Relaxed structures from a DFT study of a vacancy of O next to a vacancy of O in HfSiO4 (I41/amd)

They can include metastable forms, forms that only their symmetry keeps from distorting, and reference structures, such as a clean host or a free molecule. Many lattices were held, and may come from another functional. Learned potentials proposed many of the starting structures, and made any amorphous part.

A supercell with the defect (30 Hf, 118 O and 30 Si atoms), relaxed in r2SCAN:
178
Lattice="9.8718 3.2906 8.9562 3.2906 -9.8718 -8.9562 -3.2906 9.8718 -8.9562" pbc="T T T"
O -0.001 0.43 -16.756
Si 0 1.645 -15.677
O 1.219 -1.646 -15.263
O 1.214 1.649 -14.597
Hf 3.286 1.648 -14.182
O 3.273 -0.424 -13.765
O -0.003 3.722 -13.103
Si 3.282 -1.643 -12.693
Hf 0 1.645 -12.689
O 2.07 -4.939 -12.273
O 4.508 1.637 -12.275
O 2.076 1.653 -12.274
O 2.079 -1.645 -11.602
O 4.518 -1.643 -11.642
Si 3.286 -4.932 -11.196
Si 3.291 1.647 -11.195
Hf 0 4.936 -11.193
O 6.584 0.432 -10.858
O 0.002 0.43 -10.782
O -0.001 2.86 -10.782
O 6.584 2.854 -10.792
O 3.289 -6.149 -10.119
O 3.284 -3.716 -10.12
O 3.289 0.429 -10.12
O 3.293 2.861 -10.114
Hf 3.291 -8.227 -9.704
Hf 3.294 -1.643 -9.701
Si 0 1.645 -9.703
Si 6.586 1.625 -9.728
Hf 3.289 4.945 -9.7
O 1.216 -1.644 -9.285
O 5.362 -1.644 -9.295
O -1.216 4.934 -9.285
O 1.215 4.933 -9.286
O 5.366 4.93 -9.29
O 5.363 -4.91 -8.646
O 1.215 1.645 -8.623
O 5.371 1.62 -8.647
O 7.799 1.62 -8.646
O -1.207 8.227 -8.623
Hf 3.279 -4.933 -8.211
Si 6.581 -1.645 -8.221
Hf 3.293 1.649 -8.213
Si 0 4.936 -8.207
Si 6.58 4.932 -8.21
O 3.291 -7.011 -7.8
O 3.29 -2.857 -7.796
O 3.291 -0.427 -7.797
O 3.293 3.725 -7.779
O 3.29 6.151 -7.792
O 6.58 -2.857 -7.135
O 6.582 -0.434 -7.135
O 0.005 3.721 -7.127
O 6.577 3.712 -7.137
O 0.002 6.149 -7.127
O 6.578 6.144 -7.129
Hf 6.576 -4.927 -6.727
Si 3.293 -1.642 -6.717
Hf 0 1.645 -6.716
Hf 6.587 1.636 -6.727
Si 3.29 4.949 -6.707
Hf 0.029 8.229 -6.702
O 2.071 -4.935 -6.306
O 4.503 -4.936 -6.309
O 2.077 1.643 -6.303
O 4.509 1.644 -6.31
O 8.66 1.645 -6.309
O 2.085 8.227 -6.235
O 4.496 8.226 -6.234
O 2.079 -1.64 -5.637
O 4.507 -1.643 -5.637
O 8.655 -1.648 -5.637
O 8.658 4.932 -5.641
O 2.079 4.964 -5.621
O 4.502 4.963 -5.622
Si 3.286 -4.935 -5.229
Hf 6.581 -1.645 -5.222
Si 3.295 1.645 -5.229
Si 9.877 1.644 -5.229
Hf -0.008 4.939 -5.224
Hf 6.586 4.934 -5.226
Si 3.29 8.227 -5.036
O 6.583 -6.15 -4.813
O 6.579 -3.722 -4.814
O -0.003 0.429 -4.809
O 6.584 0.431 -4.814
O 0.003 2.861 -4.809
O 6.58 2.86 -4.813
O -0.018 7.01 -4.808
O 6.599 7.006 -4.808
O 3.294 2.865 -4.152
O 3.289 -3.721 -4.145
O 9.867 -3.725 -4.143
O 3.296 0.435 -4.143
O 9.873 0.43 -4.145
O 9.875 2.859 -4.147
Si 6.58 -4.936 -3.733
Hf 3.298 -1.646 -3.727
Hf 9.864 -1.645 -3.727
Si 0 1.645 -3.731
Si 6.583 1.645 -3.733
Hf 3.289 4.926 -3.737
Si 6.59 8.224 -3.736
O 1.221 -1.642 -3.316
O 5.369 -1.646 -3.312
O 7.793 -1.645 -3.312
O 1.213 4.95 -3.319
O 5.364 4.944 -3.319
O 7.796 4.929 -3.318
O 5.365 -4.937 -2.653
O 7.796 -4.938 -2.655
O 1.217 1.646 -2.654
O 5.367 1.647 -2.655
O 7.797 1.646 -2.653
O 5.354 8.225 -2.685
O 7.793 8.226 -2.646
Hf 3.291 8.226 -2.283
Hf 9.869 -4.934 -2.237
Si 6.581 -1.645 -2.223
Hf 3.294 1.643 -2.237
Hf 9.872 1.645 -2.237
Si 6.581 4.934 -2.239
O 3.288 6.149 -1.902
O 3.303 -2.86 -1.818
O 9.859 -2.86 -1.818
O 3.303 -0.43 -1.818
O 9.86 -0.431 -1.818
O 3.288 3.727 -1.835
O 6.581 -0.428 -1.15
O 6.579 3.72 -1.157
O 6.583 6.152 -1.165
O 6.587 10.297 -1.164
O 6.582 -2.863 -1.15
Si 3.286 4.956 -0.772
Si 3.305 -1.645 -0.736
Si 9.858 -1.646 -0.736
Hf 6.583 1.636 -0.743
Hf 6.578 8.224 -0.745
O 11.085 -4.939 -0.334
O 2.077 1.648 -0.334
O 8.657 1.648 -0.33
O 4.506 1.65 -0.334
O 4.509 8.225 -0.338
O 11.079 -1.646 0.334
O 8.656 4.936 0.333
O 4.501 4.962 0.309
O 4.516 -1.644 0.354
O 8.646 -1.647 0.354
Si 3.292 1.649 0.746
Si 9.872 1.645 0.75
Hf 6.579 4.932 0.744
Hf 6.593 11.514 0.745
Hf 6.581 -1.645 0.818
O 6.582 0.43 1.165
O 6.579 2.856 1.177
O 6.581 7.008 1.16
O 6.582 9.438 1.16
O 3.293 0.438 1.828
O 9.87 0.432 1.83
O 3.295 2.869 1.819
O 9.867 2.86 1.829
Si 6.581 1.632 2.249
Si 6.579 8.223 2.239
Hf 9.843 -1.648 2.255
O 5.362 4.936 2.646
O 7.795 4.938 2.653
O 5.37 1.618 3.334
O 7.793 1.617 3.335
O 7.793 8.221 3.319
Hf 9.879 1.642 3.732
Si 6.577 4.936 3.727
O 9.89 -0.429 4.148
O 6.578 3.716 4.804
Hf 6.583 1.654 5.219
O 8.659 1.631 5.637
O 8.655 4.935 6.303
Si 9.876 1.642 6.717
O 9.873 2.858 7.793
